Relaxed structures: F-43m AgI(100) on P63/mmc BaAgP(10-10)

4 cells of AgI(100) on 2 of BaAgP(10-10), with [01-1] along [0001]; the film is strained by −2.6% and −3.8% in the plane and +5.5% along its normal. The learned potential PET-MAD placed the film on the substrate, for up to three pairs of terminations. DFT then relaxed up to 6 Å on each side of the interface, with the rest of the substrate held and the rest of the film rigid, and the same atoms of each slab alone.

The interface (48 Ag, 24 Ba, 24 I and 24 P atoms), relaxed in r2SCAN+rVV10:
120
Lattice="0 8.8647 0 -8.9675 0 0 0 0 57.6" pbc="T T F"
Ag -6.724 6.646 6.686
Ag -2.241 6.646 6.686
P -8.966 6.645 7.651
P -4.482 6.645 7.651
Ba -6.721 0.033 8.966
Ba -2.237 0.033 8.966
Ba -6.726 4.402 8.968
Ba -2.243 4.402 8.968
P -4.483 2.22 10.191
P 0 2.22 10.191
Ag -4.485 6.648 10.225
Ag -0.002 6.648 10.225
Ag -6.721 2.215 11.543
Ag -2.237 2.215 11.543
P -6.727 6.653 11.495
P -2.243 6.653 11.495
Ba -4.484 0 12.821
Ba 0 0 12.821
Ba -4.484 4.432 12.821
Ba 0 4.432 12.821
P -6.726 2.216 14.115
P -2.242 2.216 14.115
Ag -6.726 6.649 14.115
Ag -2.242 6.649 14.115
Ag -4.484 2.216 15.409
Ag 0 2.216 15.409
P -4.484 6.649 15.409
P 0 6.649 15.409
Ba -6.726 0 16.704
Ba -2.242 0 16.704
Ba -6.726 4.432 16.704
Ba -2.242 4.432 16.704
P -4.484 2.216 17.998
P 0 2.216 17.998
Ag -4.484 6.649 17.998
Ag 0 6.649 17.998
Ag -6.726 2.216 19.293
Ag -2.242 2.216 19.293
P -6.726 6.649 19.293
P -2.242 6.649 19.293
Ba -4.484 0 20.587
Ba 0 0 20.587
Ba -4.484 4.432 20.587
Ba 0 4.432 20.587
P -6.726 2.216 21.881
P -2.242 2.216 21.881
Ag -6.726 6.649 21.881
Ag -2.242 6.649 21.881
Ag -4.484 2.216 23.176
Ag 0 2.216 23.176
P -4.484 6.649 23.176
P 0 6.649 23.176
Ba -6.726 0 24.47
Ba -2.242 0 24.47
Ba -6.726 4.432 24.47
Ba -2.242 4.432 24.47
Ag -4.485 6.656 25.724
Ag -0.002 6.653 25.722
P -8.965 2.224 25.877
P -4.491 2.221 25.866
Ag -2.249 2.219 27.05
P -6.735 6.658 26.954
P -2.236 6.652 26.951
Ag -6.72 2.17 27.09
Ba -8.926 4.617 28.448
Ba -4.505 4.603 28.416
Ba -8.955 8.74 28.435
Ba -4.509 8.68 28.459
P -6.746 2.235 29.655
P -2.258 2.204 29.689
I -2.228 6.687 30.679
Ag -4.568 2.254 30.815
I -6.566 6.447 30.816
Ag -8.917 2.304 30.865
Ag -6.763 0.439 31.364
Ag -2.333 3.892 31.548
Ag -2.231 0.811 31.772
Ag -4.185 6.091 32.665
I -8.947 8.546 33.337
I -0.066 4.106 33.399
I -4.488 8.727 33.557
I -4.682 3.639 33.668
Ag -2.337 4.769 34.928
Ag -6.884 0.298 35.094
Ag -2.074 0.313 35.065
Ag -6.903 4.76 35.069
I -6.782 2.431 36.819
I -2.299 2.431 36.819
I -6.782 6.863 36.819
I -2.299 6.863 36.819
Ag -4.541 2.43 38.521
Ag -0.057 2.43 38.521
Ag -4.541 6.863 38.521
Ag -0.057 6.863 38.521
I -4.541 0.215 40.253
I -0.057 0.215 40.253
I -4.541 4.647 40.253
I -0.057 4.647 40.253
Ag -6.783 0.214 41.955
Ag -2.299 0.214 41.955
Ag -6.783 4.646 41.955
Ag -2.299 4.646 41.955
I -6.782 2.431 43.687
I -2.299 2.431 43.687
I -6.782 6.863 43.687
I -2.299 6.863 43.687
Ag -4.523 2.425 45.386
Ag -0.074 2.431 45.385
Ag -4.558 6.863 45.385
Ag -0.039 6.857 45.386
I -4.532 0.214 47.16
I -0.047 0.213 47.155
I -4.531 4.645 47.155
I -0.048 4.646 47.16
Ag -6.767 0.955 48.684
Ag -6.76 3.896 48.684
Ag -2.283 5.387 48.684
Ag -2.276 8.329 48.684
I -6.839 2.424 50.937
I -2.356 6.856 50.937

The strained slab of F-43m AgI(100) alone (24 Ag and 24 I atoms), relaxed in r2SCAN+rVV10:
48
Lattice="0 8.8647 0 -8.9675 0 0 0 0 34.56" pbc="T T F"
I -6.983 6.775 6.853
I -2.173 6.861 6.862
Ag -4.567 6.083 7.829
Ag -0.107 6.215 8.657
Ag -6.528 7.023 9.745
Ag -2.636 7.018 9.772
I -4.582 0.398 10.006
I -0.077 3.891 10.13
I -4.56 4.661 10.324
I -0.094 8.742 10.275
Ag -6.7 0.247 11.843
Ag -2.466 0.25 11.845
Ag -7.025 4.791 11.784
Ag -2.095 4.789 11.787
I -6.809 2.46 13.601
I -2.325 2.46 13.601
I -6.809 6.892 13.601
I -2.325 6.892 13.601
Ag -4.567 2.459 15.303
Ag -0.083 2.459 15.303
Ag -4.567 6.892 15.303
Ag -0.083 6.892 15.303
I -4.567 0.244 17.035
I -0.083 0.244 17.035
I -4.567 4.676 17.035
I -0.083 4.676 17.035
Ag -6.809 0.243 18.738
Ag -2.325 0.243 18.738
Ag -6.809 4.676 18.738
Ag -2.325 4.676 18.738
I -6.809 2.46 20.469
I -2.325 2.46 20.469
I -6.809 6.892 20.469
I -2.325 6.892 20.469
Ag -4.549 2.454 22.168
Ag -0.101 2.46 22.167
Ag -4.584 6.892 22.167
Ag -0.065 6.887 22.168
I -4.558 0.243 23.943
I -0.073 0.242 23.937
I -4.557 4.674 23.937
I -0.074 4.676 23.943
Ag -6.793 0.984 25.466
Ag -6.786 3.925 25.467
Ag -2.309 5.416 25.466
Ag -2.302 8.358 25.467
I -6.865 2.453 27.72
I -2.382 6.886 27.72

The interface (48 Ag, 24 Ba, 24 I and 24 P atoms), relaxed in r2SCAN+rVV10:
120
Lattice="0 8.8647 0 -8.9675 0 0 0 0 56" pbc="T T F"
Ag -6.724 6.646 6.645
Ag -2.241 6.646 6.645
P -8.966 6.645 7.61
P -4.482 6.645 7.61
Ba -6.721 0.033 8.925
Ba -2.237 0.033 8.925
Ba -6.726 4.402 8.927
Ba -2.243 4.402 8.927
P -4.483 2.22 10.15
P 0 2.22 10.15
Ag -4.485 6.648 10.184
Ag -0.002 6.648 10.184
Ag -6.721 2.215 11.502
Ag -2.237 2.215 11.502
P -6.727 6.653 11.454
P -2.243 6.653 11.454
Ba -4.484 0 12.78
Ba 0 0 12.78
Ba -4.484 4.432 12.78
Ba 0 4.432 12.78
P -6.726 2.216 14.074
P -2.242 2.216 14.074
Ag -6.726 6.649 14.074
Ag -2.242 6.649 14.074
Ag -4.484 2.216 15.369
Ag 0 2.216 15.369
P -4.484 6.649 15.369
P 0 6.649 15.369
Ba -6.726 0 16.663
Ba -2.242 0 16.663
Ba -6.726 4.432 16.663
Ba -2.242 4.432 16.663
P -4.484 2.216 17.957
P 0 2.216 17.957
Ag -4.484 6.649 17.957
Ag 0 6.649 17.957
Ag -6.726 2.216 19.252
Ag -2.242 2.216 19.252
P -6.726 6.649 19.252
P -2.242 6.649 19.252
Ba -4.484 0 20.546
Ba 0 0 20.546
Ba -4.484 4.432 20.546
Ba 0 4.432 20.546
P -6.726 2.216 21.84
P -2.242 2.216 21.84
Ag -6.726 6.649 21.84
Ag -2.242 6.649 21.84
Ag -4.484 2.216 23.135
Ag 0 2.216 23.135
P -4.484 6.649 23.135
P 0 6.649 23.135
Ba -6.726 0 24.429
Ba -2.242 0 24.429
Ba -6.726 4.432 24.429
Ba -2.242 4.432 24.429
P -4.484 2.227 25.748
P 0 2.205 25.748
Ag -8.963 6.645 25.711
Ag -4.48 6.651 25.711
Ag -6.727 2.152 26.976
Ag -2.243 2.279 26.976
P -2.233 6.642 27.029
P -6.717 6.653 27.029
Ba -8.921 4.499 28.339
Ba -4.437 8.796 28.339
Ba -4.489 4.552 28.353
Ba -0.005 8.742 28.354
P -6.63 2.163 29.491
P -2.147 2.266 29.491
Ag -8.764 2.104 30.717
Ag -4.28 2.325 30.718
Ag -6.47 0.474 31.323
Ag -1.986 3.951 31.325
I -0.569 6.429 31.66
I -5.053 6.858 31.656
I -1.037 1.72 33.181
I -5.522 2.694 33.183
Ag -2.869 6.025 33.366
Ag -7.348 7.257 33.366
Ag -3.704 1.643 34.943
Ag -8.192 2.771 34.947
I -7.245 0.138 35.615
I -2.761 4.276 35.614
I -7.25 5.205 35.678
I -2.766 8.072 35.677
Ag -5.004 4.42 37.27
Ag -0.52 4.42 37.27
Ag -5.004 8.852 37.27
Ag -0.52 8.852 37.27
I -5.004 2.204 39.002
I -0.52 2.204 39.002
I -5.004 6.637 39.002
I -0.52 6.637 39.002
Ag -7.246 2.204 40.704
Ag -2.762 2.204 40.704
Ag -7.246 6.636 40.704
Ag -2.762 6.636 40.704
I -7.246 4.42 42.436
I -2.762 4.42 42.436
I -7.246 8.853 42.436
I -2.762 8.853 42.436
Ag -5.004 4.42 44.138
Ag -0.52 4.42 44.138
Ag -5.004 8.852 44.138
Ag -0.52 8.852 44.138
I -5.013 2.217 45.893
I -0.525 2.194 45.899
I -5.009 6.626 45.899
I -0.529 6.649 45.893
Ag -7.252 2.225 47.704
Ag -2.783 2.229 47.695
Ag -7.267 6.661 47.695
Ag -2.768 6.657 47.704
Ag -4.978 4.394 48.499
Ag -0.494 8.826 48.499
I -6.919 0.005 49.409
I -3.035 0.008 49.411
I -7.519 4.441 49.411
I -2.436 4.437 49.409

The strained slab of F-43m AgI(100) alone (24 Ag and 24 I atoms), relaxed in r2SCAN+rVV10:
48
Lattice="0 8.8647 0 -8.9675 0 0 0 0 30.72" pbc="T T F"
I -0.521 1.584 6.698
I -5.022 2.856 6.724
I -0.405 6.535 6.704
I -4.876 6.759 6.704
Ag -5.478 0.36 7.695
Ag -0.995 4.067 7.701
Ag -2.914 1.809 8.231
Ag -7.412 2.592 8.277
Ag -2.664 6.363 8.395
Ag -7.148 6.919 8.371
I -7.225 0.258 10.207
I -2.739 4.144 10.204
I -7.237 4.655 10.197
I -2.752 8.642 10.192
Ag -4.993 4.412 11.896
Ag -0.509 4.412 11.896
Ag -4.993 8.844 11.896
Ag -0.509 8.844 11.896
I -4.993 2.196 13.628
I -0.509 2.196 13.628
I -4.993 6.628 13.628
I -0.509 6.628 13.628
Ag -7.235 2.196 15.33
Ag -2.751 2.196 15.33
Ag -7.235 6.628 15.33
Ag -2.751 6.628 15.33
I -7.235 4.412 17.062
I -2.751 4.412 17.062
I -7.235 8.845 17.062
I -2.751 8.845 17.062
Ag -4.993 4.412 18.765
Ag -0.509 4.412 18.765
Ag -4.993 8.844 18.765
Ag -0.509 8.844 18.765
I -5.002 2.209 20.519
I -0.515 2.185 20.525
I -4.998 6.618 20.525
I -0.518 6.641 20.519
Ag -7.241 2.217 22.33
Ag -2.772 2.221 22.322
Ag -2.757 6.649 22.33
Ag -7.256 6.653 22.322
Ag -4.967 4.386 23.126
Ag -0.483 8.818 23.126
I -3.024 0 24.037
I -7.508 4.433 24.037
I -2.425 4.429 24.035
I -6.908 8.861 24.035
